Relaxed structures: Amm2 BaTiO3(100) on Pbca PdS2(001)

2 cells of BaTiO3(100) on 1 of PdS2(001), with [010] along [100]; the film is strained by −2.2% and −3.3% in the plane and +4.5% along its normal. The learned potential PET-MAD placed the film on the substrate, for up to three pairs of terminations. DFT then relaxed up to 6 Å on each side of the interface, with the rest of the substrate held and the rest of the film rigid, and the same atoms of each slab alone.

The interface (10 Ba, 30 O, 12 Pd, 24 S and 10 Ti atoms), relaxed in r2SCAN+rVV10:
86
Lattice="5.4799 0 0 0 5.5589 0 0 0 56" pbc="T T F"
S 3.313 2.149 7.522
S 4.91 4.926 7.522
Pd 5.473 2.764 8.171
Pd 2.749 5.544 8.168
S 0.579 0.596 8.755
S 2.164 3.379 8.754
S 3.317 0.614 11.264
S 4.904 3.392 11.264
Pd 0 0 11.871
Pd 2.74 2.779 11.871
S 0.574 2.168 12.488
S 2.166 4.947 12.488
S 3.314 2.168 15.026
S 4.906 4.947 15.026
Pd 2.74 0 15.643
Pd 0 2.779 15.643
S 0.574 0.612 16.26
S 2.166 3.391 16.26
S 3.314 0.612 18.797
S 4.906 3.391 18.797
Pd 0 0 19.414
Pd 2.74 2.779 19.414
S 0.574 2.168 20.031
S 2.166 4.947 20.031
S 3.314 2.168 22.568
S 4.906 4.947 22.568
Pd 2.741 0.002 23.188
Pd 5.479 2.781 23.188
S 0.576 0.614 23.803
S 2.164 3.394 23.803
S 3.328 0.614 26.276
S 4.899 3.393 26.277
Pd 2.748 2.768 26.928
Pd 5.479 5.548 26.928
S 0.571 2.156 27.52
S 2.176 4.936 27.52
O 1.39 1.109 30.03
O 4.117 1.098 29.967
O 1.358 3.888 30.029
O 4.111 3.878 29.967
Ti 5.473 2.588 30.16
Ti 2.759 5.367 30.16
O 5.465 2.53 32.014
O 2.764 5.31 32.014
Ba 2.739 2.552 32.073
Ba 0.012 5.332 32.073
O 1.375 1.135 34.095
O 4.115 1.135 34.104
O 1.375 3.914 34.095
O 4.115 3.915 34.104
Ti 0.003 2.577 34.209
Ti 2.748 5.356 34.209
O 5.479 2.546 36.081
O 2.739 5.325 36.081
Ba 2.754 2.551 36.24
Ba 0.014 5.33 36.24
O 1.336 1.145 38.219
O 4.093 1.133 38.218
O 1.353 3.913 38.218
O 4.076 3.924 38.219
Ti 0.047 2.56 38.392
Ti 2.787 5.339 38.392
O 5.479 2.546 40.229
O 2.739 5.325 40.229
Ba 2.754 2.551 40.389
Ba 0.014 5.33 40.389
O 1.336 1.145 42.368
O 4.093 1.133 42.366
O 1.353 3.913 42.366
O 4.076 3.924 42.368
Ti 0.047 2.56 42.541
Ti 2.787 5.339 42.541
O 0.005 2.546 44.424
O 2.745 5.326 44.424
Ba 2.757 2.551 44.456
Ba 0.017 5.33 44.456
O 1.378 1.155 46.525
O 4.12 1.157 46.524
O 1.38 3.936 46.524
O 4.118 3.935 46.525
Ti 0.008 2.547 46.586
Ti 2.748 5.327 46.586
O 0.007 2.546 48.474
Ba 2.751 2.549 48.472
Ba 0.011 5.329 48.472
O 2.747 5.326 48.474

The strained slab of Amm2 BaTiO3(100) alone (10 Ba, 30 O and 10 Ti atoms), relaxed in r2SCAN+rVV10:
50
Lattice="5.4799 0 0 0 5.5589 0 0 0 32" pbc="T T F"
O 1.382 1.224 6.74
O 4.124 1.224 6.74
O 1.384 4.004 6.74
O 4.122 4.003 6.74
Ti 0.013 2.546 6.908
Ti 2.753 5.325 6.908
O 0.012 2.581 8.749
O 2.752 5.361 8.749
Ba 2.754 2.568 8.81
Ba 0.014 5.347 8.81
O 1.378 1.196 10.847
O 4.118 1.195 10.848
O 1.378 3.974 10.848
O 4.118 3.975 10.847
Ti 0.022 2.553 10.958
Ti 2.762 5.332 10.958
O 0.008 2.57 12.826
O 2.748 5.349 12.826
Ba 2.763 2.575 12.985
Ba 0.023 5.354 12.985
O 1.345 1.169 14.964
O 4.102 1.157 14.962
O 1.362 3.937 14.962
O 4.085 3.948 14.964
Ti 0.056 2.584 15.137
Ti 2.796 5.363 15.137
O 0.008 2.57 16.974
O 2.748 5.349 16.974
Ba 2.763 2.575 17.134
Ba 0.023 5.354 17.134
O 1.345 1.169 19.112
O 4.102 1.157 19.111
O 1.362 3.937 19.111
O 4.085 3.948 19.112
Ti 0.056 2.584 19.286
Ti 2.796 5.363 19.286
O 0.014 2.57 21.168
Ba 2.766 2.575 21.2
O 2.754 5.35 21.168
Ba 0.026 5.354 21.2
O 1.387 1.179 23.269
O 4.129 1.18 23.269
Ti 0.017 2.571 23.331
O 1.389 3.96 23.269
O 4.127 3.959 23.269
Ti 2.757 5.351 23.331
O 0.016 2.57 25.218
Ba 2.76 2.573 25.216
O 2.756 5.35 25.218
Ba 0.02 5.353 25.216

The interface (10 Ba, 30 O, 12 Pd, 24 S and 10 Ti atoms), relaxed in r2SCAN+rVV10:
86
Lattice="5.4799 0 0 0 5.5589 0 0 0 56" pbc="T T F"
S 3.313 2.149 7.337
S 4.91 4.926 7.337
Pd 5.473 2.764 7.986
Pd 2.749 5.544 7.983
S 0.579 0.596 8.569
S 2.164 3.379 8.569
S 3.317 0.614 11.079
S 4.904 3.392 11.079
Pd 0 0 11.686
Pd 2.74 2.779 11.686
S 0.574 2.168 12.303
S 2.166 4.947 12.303
S 3.314 2.168 14.841
S 4.906 4.947 14.841
Pd 2.74 0 15.458
Pd 0 2.779 15.458
S 0.574 0.612 16.075
S 2.166 3.391 16.075
S 3.314 0.612 18.612
S 4.906 3.391 18.612
Pd 0 0 19.229
Pd 2.74 2.779 19.229
S 0.574 2.168 19.846
S 2.166 4.947 19.846
S 3.314 2.168 22.383
S 4.906 4.947 22.383
Pd 2.741 0.001 23.006
Pd 0 2.781 23.004
S 0.575 0.615 23.622
S 2.166 3.393 23.625
S 3.343 0.625 26.117
S 4.927 3.412 26.133
Pd 0.039 0.012 26.733
Pd 2.759 2.791 26.728
S 0.601 2.174 27.354
S 2.208 4.952 27.393
Ba 1.714 0.985 30.34
O 4.445 0.975 30.332
O 1.7 3.764 30.32
Ba 4.449 3.76 30.276
Ti 4.452 0.98 32.272
O 0.334 2.374 32.267
O 3.076 2.374 32.263
Ti 1.71 3.76 32.283
O 3.076 5.149 32.268
O 0.336 5.151 32.268
Ba 1.713 0.982 34.347
O 4.443 0.982 34.295
O 1.704 3.761 34.288
Ba 4.452 3.76 34.342
O 0.323 2.351 36.324
O 3.046 2.363 36.326
O 0.306 5.142 36.326
O 3.063 5.131 36.324
Ti 4.497 0.998 36.499
Ti 1.757 3.778 36.499
O 4.449 0.985 38.336
O 1.709 3.764 38.336
Ba 1.725 0.99 38.496
Ba 4.465 3.769 38.496
O 0.323 2.351 40.473
O 3.046 2.363 40.474
O 0.306 5.142 40.474
O 3.063 5.131 40.473
Ti 4.497 0.998 40.648
Ti 1.757 3.778 40.648
O 4.449 0.985 42.485
O 1.709 3.764 42.485
Ba 1.725 0.99 42.644
Ba 4.465 3.769 42.644
O 0.348 2.374 44.598
O 3.087 2.376 44.597
O 0.347 5.155 44.597
O 3.088 5.154 44.598
Ti 4.456 0.989 44.667
Ti 1.716 3.768 44.667
O 4.449 0.986 46.626
O 1.71 3.766 46.626
Ba 1.727 0.989 46.697
Ba 4.467 3.768 46.697
Ti 4.542 0.99 48.559
Ti 1.802 3.77 48.559
O 0.27 2.361 48.672
O 3.009 2.391 48.67
O 3.01 5.14 48.672
O 0.269 5.17 48.67

The strained slab of Amm2 BaTiO3(100) alone (10 Ba, 30 O and 10 Ti atoms), relaxed in r2SCAN+rVV10:
50
Lattice="5.4799 0 0 0 5.5589 0 0 0 32" pbc="T T F"
Ba 1.716 0.973 6.842
O 4.455 0.972 6.825
O 1.715 3.751 6.825
Ba 4.456 3.753 6.842
Ti 4.455 0.972 8.798
O 0.346 2.361 8.772
O 3.085 2.361 8.772
Ti 1.715 3.751 8.798
O 0.345 5.141 8.772
O 3.086 5.141 8.772
O 4.452 0.973 10.791
O 1.712 3.752 10.791
Ba 1.721 0.973 10.853
Ba 4.46 3.752 10.853
O 0.331 2.343 12.825
O 3.054 2.355 12.827
O 0.314 5.134 12.827
O 3.071 5.122 12.825
Ti 4.505 0.99 13
Ti 1.765 3.77 13
O 4.457 0.977 14.837
O 1.717 3.756 14.837
Ba 1.732 0.981 14.997
Ba 4.472 3.761 14.997
O 0.331 2.343 16.974
O 3.054 2.355 16.975
O 0.314 5.134 16.975
O 3.071 5.122 16.974
Ti 4.505 0.99 17.149
Ti 1.765 3.77 17.149
O 4.457 0.977 18.986
O 1.717 3.756 18.986
Ba 1.732 0.981 19.145
Ba 4.472 3.761 19.145
O 0.355 2.366 21.099
O 3.095 2.367 21.098
O 0.355 5.147 21.098
O 3.095 5.146 21.099
Ti 4.463 0.98 21.167
Ti 1.724 3.76 21.167
O 4.457 0.978 23.127
O 1.717 3.757 23.127
Ba 1.735 0.981 23.198
Ba 4.475 3.76 23.198
Ti 4.55 0.982 25.06
Ti 1.81 3.761 25.06
O 0.278 2.353 25.172
O 3.016 2.383 25.171
O 3.018 5.132 25.172
O 0.276 5.162 25.171
